Relaxed structures from a DFT study of As on N's site at the threading mixed (a+c) dislocation in GaN (P63mc)

They can include metastable forms and reference structures, such as a clean host or a free molecule. Learned potentials proposed many of the starting structures, and made any amorphous part.

The defect in the dipole's cell (AsGa336N335, charge +2), relaxed in r2SCAN:
672
Lattice="19.2073 -19.3712 2.4399 18.9034 19.3712 -3.2153 0 0 10.3674" pbc="T T T"
N 21.71 9.216 -1.766
N 16.952 11.998 -1.798
N 23.34 11.995 -1.781
N 20.174 11.983 -1.723
N 15.516 14.855 -1.691
N 18.762 14.762 -1.601
N 21.94 14.76 -1.607
Ga 28.036 7.458 -1.525
Ga 13.687 10.116 -1.507
Ga 15.299 7.268 -1.357
Ga 26.449 10.167 -1.378
N 20.651 17.536 -1.39
N 17.485 17.58 -1.369
Ga 26.61 4.731 -1.152
Ga 24.908 7.431 -1.211
Ga 16.901 10.107 -1.23
Ga 23.302 10.16 -1.173
Ga 15.357 12.947 -1.217
Ga 24.944 12.917 -1.178
Ga 18.549 7.344 -1.126
Ga 21.755 7.39 -1.084
Ga 20.121 10.129 -1.124
Ga 18.593 12.893 -1.073
Ga 21.787 12.905 -1.063
Ga 23.497 4.659 -0.956
Ga 20.328 4.613 -0.92
Ga 17.238 15.711 -0.918
Ga 20.399 15.675 -0.893
Ga 28.584 2.121 -0.829
Ga 22.281 1.874 -0.66
Ga 25.422 1.954 -0.736
Ga 19.125 18.463 -0.66
Ga 35.353 0.989 -0.589
Ga 32.215 1.28 -0.599
Ga 19.13 1.823 -0.638
Ga 30.299 -0.454 -0.518
Ga 27.225 -0.68 -0.419
N 32.568 4.785 -0.396
N 7.084 4.638 -0.269
Ga 12.85 0.532 -0.124
Ga 34.174 3.797 -0.112
N 10.359 4.568 -0.098
N 8.864 7.389 -0.052
Ga 9.886 0.837 0.04
Ga 3.58 0.921 0.076
Ga 6.74 0.91 0.055
N 10.532 10.196 0.123
N 29.545 4.812 0.241
N 12.122 7.309 0.244
Ga 16.778 -3.8 0.3
Ga 5.448 3.693 0.277
Ga 8.658 3.657 0.344
N 13.728 4.394 0.419
N 27.973 7.478 0.415
Ga 7.207 6.46 0.463
N 13.745 10.129 0.468
Ga 11.932 3.561 0.57
N 15.336 7.262 0.616
N 26.402 10.187 0.566
N 12.197 -4.772 0.714
As 31.041 -4.03 0.659
Ga 31.184 4.118 0.686
Ga 10.427 6.396 0.658
N 24.887 7.421 0.734
N 16.923 10.111 0.736
Ga 15.39 -6.586 0.817
N 26.587 4.696 0.79
N 18.567 7.325 0.837
N 20.118 10.132 0.833
N 23.278 10.168 0.777
N 24.896 12.949 0.771
N 15.399 12.961 0.756
N 10.639 -7.435 0.873
Ga 31.253 -6.476 0.855
N 17.129 4.496 0.929
Ga 29.6 6.622 0.863
N 21.758 7.375 0.87
Ga 12.086 9.17 0.904
N 18.588 12.915 0.888
N 21.757 12.929 0.891
N 20.359 4.579 1.04
N 23.517 4.625 0.995
Ga 13.678 6.266 1.041
Ga 28.016 9.282 1.048
N 17.219 15.734 1.042
N 33.563 -1.569 1.098
N 28.655 2.021 1.122
N 20.361 15.708 1.062
N 7.55 -7.385 1.233
Ga 13.838 -4.062 1.171
N 25.49 1.881 1.224
Ga 15.302 9.13 1.235
Ga 13.777 11.938 1.18
Ga 12.272 -6.582 1.322
N 9.226 -4.665 1.264
N 32.262 1.355 1.338
N 16.009 1.634 1.346
N 19.165 1.777 1.32
N 22.327 1.834 1.297
Ga 26.497 6.541 1.297
Ga 24.88 9.252 1.338
N 19.074 18.5 1.292
N 30.328 -0.51 1.388
N 35.39 1.063 1.369
Ga 28.185 3.851 1.379
Ga 16.962 6.382 1.42
Ga 18.525 9.185 1.433
Ga 16.975 11.954 1.418
Ga 10.689 -9.235 1.486
N 6.167 -4.607 1.505
Ga 33.384 -3.388 1.538
N 27.354 -0.83 1.527
Ga 23.37 6.482 1.51
Ga 21.724 9.222 1.466
Ga 20.18 11.967 1.505
Ga 23.351 11.991 1.454
N 11.204 -1.986 1.562
N 21.072 -0.966 1.631
N 24.229 -0.922 1.576
Ga 15.597 3.503 1.584
Ga 20.193 6.445 1.552
Ga 18.778 14.737 1.633
Ga 21.936 14.744 1.626
Ga 15.637 14.77 1.563
N 29.365 -3.501 1.676
N 8.065 -1.849 1.691
N 14.763 -1.366 1.696
N 17.898 -1.059 1.705
Ga 18.807 3.646 1.737
Ga 25.128 3.743 1.656
Ga 9.164 -6.502 1.774
Ga 10.83 -3.823 1.844
N 4.909 -1.831 1.781
Ga 35.216 -0.794 1.825
N 12.833 0.566 1.804
Ga 21.992 3.699 1.751
N 34.143 3.879 1.821
Ga 20.636 17.517 1.841
N 23.019 -3.71 1.901
N 26.227 -3.669 1.905
Ga 32.13 -0.537 1.915
Ga 27.155 1.067 1.945
Ga 17.483 17.549 1.863
N 19.863 -3.751 1.994
N 3.606 0.944 2.03
N 6.765 0.94 2.009
N 9.903 0.882 1.991
Ga 23.96 0.958 2.004
Ga 30.396 1.585 2.022
N 23.075 -14.725 2.135
N 24.817 -6.46 2.131
Ga 7.774 -3.708 2.14
Ga 17.664 0.827 2.091
Ga 20.798 0.91 2.054
Ga 33.875 2.032 2.15
N 19.906 -14.719 2.203
N 23.269 -9.227 2.246
N 21.619 -6.488 2.162
N 16.764 -3.884 2.236
Ga 29.051 -1.602 2.221
Ga 14.653 0.572 2.245
N 5.474 3.72 2.234
N 21.632 -11.98 2.269
N 24.831 -11.97 2.254
N 20.091 -9.248 2.346
N 26.491 -9.2 2.311
N 28.079 -6.406 2.286
Ga 4.649 -3.69 2.275
Ga 22.699 -1.836 2.341
Ga 25.86 -1.775 2.301
N 8.69 3.697 2.307
N 16.787 -14.654 2.389
N 18.475 -11.968 2.428
N 18.469 -6.54 2.353
Ga 19.543 -1.885 2.415
Ga 12.883 -1.41 2.404
Ga 9.713 -1.005 2.391
N 7.231 6.483 2.421
Ga 16.387 -2.038 2.519
Ga 3.371 -0.92 2.519
Ga 6.534 -0.93 2.466
N 11.968 3.595 2.53
N 31.05 3.745 2.498
Ga 19.623 -18.445 2.562
N 16.933 -9.257 2.605
Ga 24.642 -4.586 2.615
N 10.464 6.424 2.624
Ga 21.483 -15.68 2.741
N 15.333 -11.935 2.74
Ga 21.474 -4.624 2.657
Ga 27.91 -4.515 2.663
Ga 11.569 1.693 2.722
Ga 8.393 1.814 2.738
Ga 5.225 1.851 2.73
Ga 23.227 -7.374 2.817
N 15.334 -6.559 2.755
Ga 18.377 -4.686 2.837
Ga 2.066 1.854 2.76
N 29.54 6.543 2.8
Ga 18.345 -15.666 2.854
Ga 20.063 -12.915 2.944
Ga 23.222 -12.909 2.857
Ga 21.692 -10.154 2.928
Ga 24.868 -10.13 2.904
Ga 20.08 -7.411 2.931
Ga 26.431 -7.334 2.868
N 31.418 -6.381 2.853
Ga 32.665 4.684 2.856
N 12.119 9.185 2.875
Ga 28.076 -10.131 3.046
N 13.783 -9.238 2.997
N 13.721 -3.775 2.989
Ga 7.103 4.607 2.954
N 13.735 6.289 3.019
N 27.966 9.246 2.988
Ga 18.548 -10.16 3.108
Ga 10.363 4.519 3.115
N 13.733 12.039 3.143
Ga 16.939 -12.878 3.175
N 12.2 -11.891 3.183
Ga 16.961 -7.439 3.218
Ga 29.68 -7.313 3.193
N 26.444 6.488 3.24
Ga 8.845 7.36 3.165
N 15.313 9.158 3.206
N 12.211 -6.526 3.261
Ga 15.31 -4.72 3.313
N 28.093 3.737 3.321
N 24.85 9.233 3.284
Ga 10.476 10.149 3.337
Ga 15.409 -10.139 3.434
N 10.633 -9.204 3.427
N 33.313 -3.519 3.439
N 16.981 6.373 3.385
N 18.528 9.19 3.394
N 21.712 9.213 3.419
N 16.965 11.986 3.384
N 23.342 11.994 3.403
N 15.538 3.515 3.523
Ga 29.683 4.757 3.486
N 20.18 6.424 3.508
N 23.336 6.447 3.46
Ga 12.079 7.274 3.455
N 20.178 11.981 3.462
N 15.538 14.822 3.516
Ga 13.829 -12.791 3.579
N 25.068 3.68 3.601
N 18.758 14.762 3.593
N 21.939 14.76 3.58
Ga 13.835 -7.442 3.656
N 9.103 -6.461 3.717
Ga 31.867 -4.713 3.708
N 18.766 3.617 3.695
N 21.944 3.654 3.704
Ga 13.757 4.401 3.653
Ga 28.035 7.456 3.659
Ga 13.685 10.12 3.699
N 10.734 -3.737 3.779
N 35.156 -0.8 3.775
N 32.121 -0.585 3.845
Ga 15.3 7.268 3.83
Ga 26.449 10.166 3.806
N 20.647 17.534 3.797
N 17.476 17.565 3.819
Ga 12.263 -10.1 3.854
N 27.099 0.976 3.899
N 30.307 1.346 3.946
Ga 12.348 -4.726 3.96
N 17.619 0.785 4.04
N 20.749 0.859 4.006
N 23.906 0.897 3.959
Ga 26.614 4.721 4.034
Ga 24.91 7.427 3.973
Ga 16.906 10.101 3.956
Ga 23.303 10.158 4.011
Ga 15.367 12.919 3.974
Ga 24.945 12.916 4.007
Ga 10.707 -7.413 4.118
N 7.706 -3.657 4.085
N 33.856 2.091 4.098
Ga 17.083 4.545 4.144
Ga 18.551 7.341 4.059
Ga 21.758 7.386 4.1
Ga 20.123 10.127 4.061
Ga 18.596 12.89 4.114
Ga 21.788 12.905 4.122
N 4.595 -3.649 4.225
N 29.007 -1.805 4.177
N 14.616 0.545 4.178
Ga 23.505 4.649 4.227
N 22.657 -1.891 4.294
N 25.826 -1.846 4.25
Ga 33.529 -1.681 4.348
N 12.827 -1.33 4.34
N 9.652 -0.95 4.35
Ga 20.332 4.609 4.264
Ga 17.213 15.699 4.287
Ga 20.393 15.673 4.295
N 19.497 -1.941 4.368
N 6.473 -0.882 4.421
Ga 25.453 1.918 4.448
Ga 28.602 2.092 4.365
N 19.648 -18.415 4.517
Ga 7.579 -7.384 4.475
Ga 9.259 -4.691 4.509
N 16.386 -2.117 4.469
N 3.316 -0.879 4.472
Ga 19.136 1.821 4.546
Ga 22.294 1.868 4.523
Ga 19.114 18.457 4.525
N 21.431 -4.666 4.608
N 24.629 -4.623 4.569
Ga 30.33 -0.525 4.64
Ga 35.369 0.998 4.601
Ga 32.219 1.263 4.589
Ga 15.985 1.707 4.569
N 21.5 -15.657 4.694
Ga 6.167 -4.623 4.743
N 27.945 -4.546 4.656
Ga 27.355 -0.811 4.742
N 11.505 1.783 4.68
N 2.013 1.892 4.712
N 5.179 1.891 4.684
N 8.352 1.865 4.694
N 18.351 -15.628 4.802
N 23.233 -12.891 4.81
N 23.213 -7.388 4.771
N 26.443 -7.347 4.829
N 18.304 -4.744 4.781
Ga 11.152 -2.075 4.796
Ga 24.204 -0.882 4.806
N 32.572 4.79 4.787
N 20.056 -12.896 4.892
N 21.68 -10.15 4.878
N 24.878 -10.125 4.861
N 20.039 -7.431 4.877
Ga 8.037 -1.884 4.919
Ga 14.734 -1.287 4.934
Ga 17.876 -0.998 4.928
Ga 21.045 -0.925 4.857
N 7.085 4.637 4.915
N 28.103 -10.126 5.01
Ga 4.886 -1.853 5.011
N 16.907 -12.856 5.115
N 18.513 -10.16 5.052
N 29.709 -7.323 5.147
Ga 22.99 -3.674 5.124
Ga 26.192 -3.624 5.101
Ga 12.852 0.532 5.059
Ga 34.174 3.797 5.07
N 10.361 4.569 5.086
N 8.861 7.385 5.131
N 16.894 -7.472 5.161
N 15.194 -4.813 5.249
Ga 19.847 -3.711 5.225
Ga 9.889 0.837 5.224
Ga 6.743 0.91 5.239
Ga 18.127 -17.481 5.277
Ga 29.493 -3.559 5.327
Ga 3.585 0.922 5.26
N 10.514 10.19 5.306
Ga 23.112 -14.75 5.364
Ga 19.963 -14.745 5.438
N 15.351 -10.162 5.375
Ga 21.613 -6.462 5.394
Ga 24.788 -6.435 5.358
N 29.54 4.818 5.423
N 12.12 7.316 5.429
N 13.753 -12.849 5.519
Ga 21.66 -11.989 5.502
Ga 24.836 -11.983 5.48
Ga 23.268 -9.218 5.476
Ga 26.465 -9.205 5.533
Ga 28.012 -6.405 5.494
N 31.348 -4.449 5.48
Ga 16.784 -3.8 5.483
Ga 5.449 3.693 5.461
Ga 8.659 3.657 5.528
Ga 16.863 -14.695 5.632
Ga 20.114 -9.238 5.582
N 13.761 -7.479 5.596
Ga 18.487 -6.511 5.593
N 13.73 4.399 5.604
Ga 7.205 6.458 5.646
N 27.971 7.481 5.599
Ga 18.525 -11.981 5.667
N 13.709 10.185 5.666
N 26.4 10.189 5.75
N 12.199 -10.135 5.793
Ga 16.978 -9.266 5.847
Ga 11.933 3.562 5.754
Ga 10.427 6.398 5.841
N 15.327 7.281 5.801
N 12.198 -4.772 5.897
Ga 31.183 4.132 5.866
N 24.885 7.424 5.917
N 16.913 10.124 5.92
N 15.357 12.967 5.936
Ga 15.394 -11.971 5.982
Ga 15.392 -6.586 6.001
Ga 31.261 -6.396 6.001
N 26.586 4.699 5.974
Ga 29.598 6.627 6.047
N 18.563 7.332 6.021
N 20.112 10.137 6.017
N 23.274 10.171 5.961
N 24.892 12.95 5.955
N 10.64 -7.436 6.056
N 17.125 4.503 6.113
N 21.755 7.378 6.053
Ga 12.076 9.183 6.088
N 18.566 12.916 6.072
N 21.748 12.93 6.075
Ga 13.839 -9.266 6.241
N 20.357 4.582 6.223
N 23.514 4.628 6.177
Ga 13.676 6.274 6.224
Ga 28.014 9.285 6.232
N 17.11 15.723 6.239
N 20.323 15.705 6.249
N 33.509 -1.667 6.295
N 28.658 2.025 6.312
Ga 13.678 12.058 6.331
Ga 12.267 -11.926 6.427
N 7.55 -7.386 6.417
N 9.226 -4.666 6.448
Ga 13.84 -4.063 6.354
N 25.485 1.887 6.403
Ga 15.281 9.163 6.413
Ga 12.273 -6.582 6.506
N 32.26 1.322 6.527
N 16.008 1.637 6.529
N 19.163 1.78 6.504
N 22.325 1.837 6.48
Ga 26.496 6.544 6.48
Ga 24.877 9.255 6.521
N 19.048 18.493 6.477
Ga 33.233 -3.532 6.598
N 30.309 -0.539 6.555
N 35.377 1.027 6.556
Ga 28.185 3.855 6.56
Ga 16.956 6.392 6.602
Ga 18.515 9.194 6.616
Ga 21.719 9.226 6.649
Ga 16.939 11.973 6.602
Ga 23.344 11.994 6.637
Ga 10.689 -9.236 6.67
N 6.167 -4.607 6.69
N 11.205 -1.986 6.745
N 27.336 -0.828 6.685
Ga 20.19 6.449 6.735
Ga 23.367 6.485 6.693
Ga 20.165 11.974 6.688
Ga 15.425 14.792 6.7
N 21.068 -0.963 6.813
N 24.222 -0.918 6.76
Ga 15.594 3.508 6.765
Ga 25.125 3.747 6.834
Ga 18.714 14.741 6.808
Ga 21.914 14.746 6.808
N 8.065 -1.849 6.875
N 14.764 -1.364 6.879
N 17.897 -1.057 6.888
Ga 18.804 3.65 6.92
Ga 21.989 3.701 6.933
Ga 9.164 -6.503 6.958
Ga 10.831 -3.823 7.028
N 4.907 -1.832 6.965
Ga 35.179 -0.841 7.006
N 12.832 0.566 6.987
N 34.142 3.866 7.002
Ga 17.443 17.542 7.039
Ga 20.617 17.515 7.022
N 23.006 -3.708 7.079
N 26.19 -3.665 7.059
Ga 32.103 -0.57 7.099
Ga 27.141 1.067 7.102
N 18.069 -17.447 7.229
N 19.859 -3.749 7.176
N 3.604 0.943 7.215
N 6.765 0.939 7.193
N 9.902 0.882 7.175
Ga 20.795 0.912 7.235
Ga 23.955 0.961 7.185
Ga 30.397 1.583 7.201
N 23.076 -14.725 7.318
N 21.615 -6.488 7.346
N 24.806 -6.462 7.317
Ga 7.774 -3.708 7.324
N 29.418 -3.534 7.309
Ga 17.663 0.829 7.274
Ga 33.871 2.017 7.329
N 19.909 -14.716 7.387
N 24.828 -11.974 7.437
N 23.266 -9.228 7.429
N 16.762 -3.882 7.419
Ga 28.989 -1.579 7.395
Ga 14.653 0.574 7.429
N 5.473 3.718 7.418
N 21.632 -11.98 7.452
N 20.09 -9.248 7.529
N 26.48 -9.209 7.494
N 18.467 -6.539 7.536
N 28.036 -6.427 7.457
Ga 4.647 -3.691 7.46
Ga 22.69 -1.835 7.519
Ga 25.845 -1.776 7.472
N 8.69 3.696 7.49
N 16.789 -14.653 7.574
N 18.475 -11.967 7.611
Ga 19.54 -1.884 7.597
Ga 12.883 -1.411 7.588
Ga 9.713 -1.005 7.574
N 7.228 6.48 7.605
Ga 19.633 -18.441 7.747
Ga 16.386 -2.037 7.702
Ga 3.368 -0.921 7.704
Ga 6.533 -0.931 7.651
N 11.968 3.594 7.713
N 31.053 3.746 7.672
N 16.933 -9.255 7.789
Ga 21.465 -4.624 7.838
Ga 24.615 -4.586 7.782
Ga 27.788 -4.54 7.818
N 10.463 6.422 7.807
Ga 21.485 -15.679 7.925
N 15.334 -11.933 7.923
N 15.334 -6.558 7.939
Ga 11.569 1.693 7.905
Ga 5.224 1.849 7.914
Ga 8.392 1.813 7.921
Ga 2.062 1.851 7.944
Ga 18.348 -15.663 8.039
Ga 23.221 -12.91 8.041
Ga 23.22 -7.377 8.001
N 31.279 -6.276 7.966
Ga 18.375 -4.685 8.02
Ga 32.668 4.678 8.039
N 29.542 6.546 7.984
Ga 20.063 -12.914 8.128
Ga 21.689 -10.155 8.112
Ga 24.862 -10.136 8.088
Ga 20.078 -7.412 8.115
Ga 26.413 -7.346 8.054
Ga 7.101 4.605 8.137
N 12.112 9.183 8.06
Ga 28.068 -10.136 8.228
N 13.783 -9.237 8.18
N 13.72 -3.773 8.171
N 13.734 6.289 8.202
N 27.967 9.248 8.172
Ga 18.547 -10.16 8.292
Ga 29.641 -7.31 8.344
Ga 31.084 -4.331 8.276
Ga 10.362 4.518 8.298
Ga 8.841 7.355 8.349
N 13.72 12.045 8.309
Ga 16.939 -12.877 8.358
N 12.2 -11.889 8.367
Ga 16.96 -7.438 8.402
N 12.21 -6.524 8.445
N 26.443 6.496 8.423
N 15.314 9.16 8.383
Ga 15.309 -4.719 8.496
N 32.98 -3.586 8.549
N 28.091 3.759 8.499
N 24.849 9.236 8.467
Ga 10.462 10.14 8.517
Ga 15.409 -10.137 8.618
N 10.632 -9.203 8.611
N 16.98 6.375 8.566
N 23.332 6.454 8.643
Ga 12.078 7.272 8.638
N 18.524 9.195 8.577
N 15.536 3.517 8.705
Ga 29.689 4.76 8.669
N 20.177 6.427 8.691
Ga 13.831 -12.787 8.764
Ga 13.835 -7.441 8.84
N 25.057 3.701 8.78
Ga 13.755 4.4 8.835
N 9.101 -6.46 8.901
N 18.763 3.619 8.878
N 21.939 3.659 8.887
Ga 12.262 -10.098 9.038
N 10.731 -3.737 8.963
N 35.105 -0.822 8.951
N 32.071 -0.57 9.033
Ga 12.347 -4.725 9.144
N 23.889 0.909 9.141
N 27.051 1.043 9.062
N 30.298 1.389 9.13
N 17.614 0.787 9.223
N 20.74 0.862 9.189
Ga 10.706 -7.412 9.301
N 7.7 -3.657 9.269
N 28.844 -1.533 9.319
N 33.854 2.093 9.276
Ga 17.08 4.546 9.326
N 4.581 -3.65 9.41
N 25.78 -1.828 9.434
N 14.613 0.547 9.362
N 22.63 -1.89 9.474
Ga 33.453 -1.705 9.503
N 12.824 -1.33 9.523
N 9.649 -0.95 9.533
N 19.486 -1.941 9.551
N 6.468 -0.883 9.605
N 19.645 -18.421 9.701
Ga 7.576 -7.382 9.659
Ga 9.255 -4.69 9.693
N 24.549 -4.633 9.744
N 16.381 -2.117 9.652
N 3.303 -0.881 9.656
N 21.402 -4.671 9.79
N 27.693 -4.579 9.765
Ga 15.982 1.709 9.752
N 21.498 -15.66 9.878
Ga 6.159 -4.621 9.926
N 11.503 1.783 9.863
N 2.006 1.889 9.896
N 5.175 1.891 9.867
N 8.35 1.865 9.877
N 18.346 -15.639 9.987
N 23.231 -12.893 9.994
N 24.873 -10.128 10.045
N 23.202 -7.396 9.955
N 26.432 -7.352 10.02
N 18.293 -4.746 9.964
Ga 11.15 -2.074 9.98
Ga 21.029 -0.921 10.042
Ga 24.163 -0.87 9.989
N 20.053 -12.901 10.076
N 21.676 -10.154 10.062
N 20.033 -7.435 10.062
Ga 8.033 -1.884 10.102
Ga 14.731 -1.286 10.118
Ga 17.869 -0.996 10.112
N 18.511 -10.163 10.236
N 28.094 -10.135 10.193
Ga 28.897 -3.212 10.157
Ga 4.878 -1.853 10.194
N 16.906 -12.861 10.299
N 16.891 -7.474 10.345
N 29.686 -7.339 10.323
Ga 22.944 -3.672 10.313
Ga 26.051 -3.619 10.312
N 15.19 -4.813 10.433
Ga 19.831 -3.71 10.411
Ga 18.117 -17.496 10.46
Ga 23.111 -14.752 10.548
Ga 24.772 -6.441 10.541
Ga 19.96 -14.751 10.622
N 15.351 -10.164 10.559
Ga 21.605 -6.465 10.578
N 13.755 -12.852 10.703
Ga 21.658 -11.992 10.686
Ga 24.834 -11.985 10.664
Ga 23.264 -9.223 10.66
Ga 26.459 -9.208 10.717
Ga 27.994 -6.395 10.686
Ga 16.86 -14.701 10.815
Ga 20.111 -9.241 10.767
N 13.759 -7.479 10.779
Ga 18.483 -6.512 10.777
Ga 18.523 -11.984 10.851
N 12.199 -10.135 10.977
Ga 16.977 -9.268 11.031
Ga 15.395 -11.973 11.166
Ga 13.84 -9.267 11.424
Ga 12.27 -11.926 11.61
N 18.058 -17.455 12.411
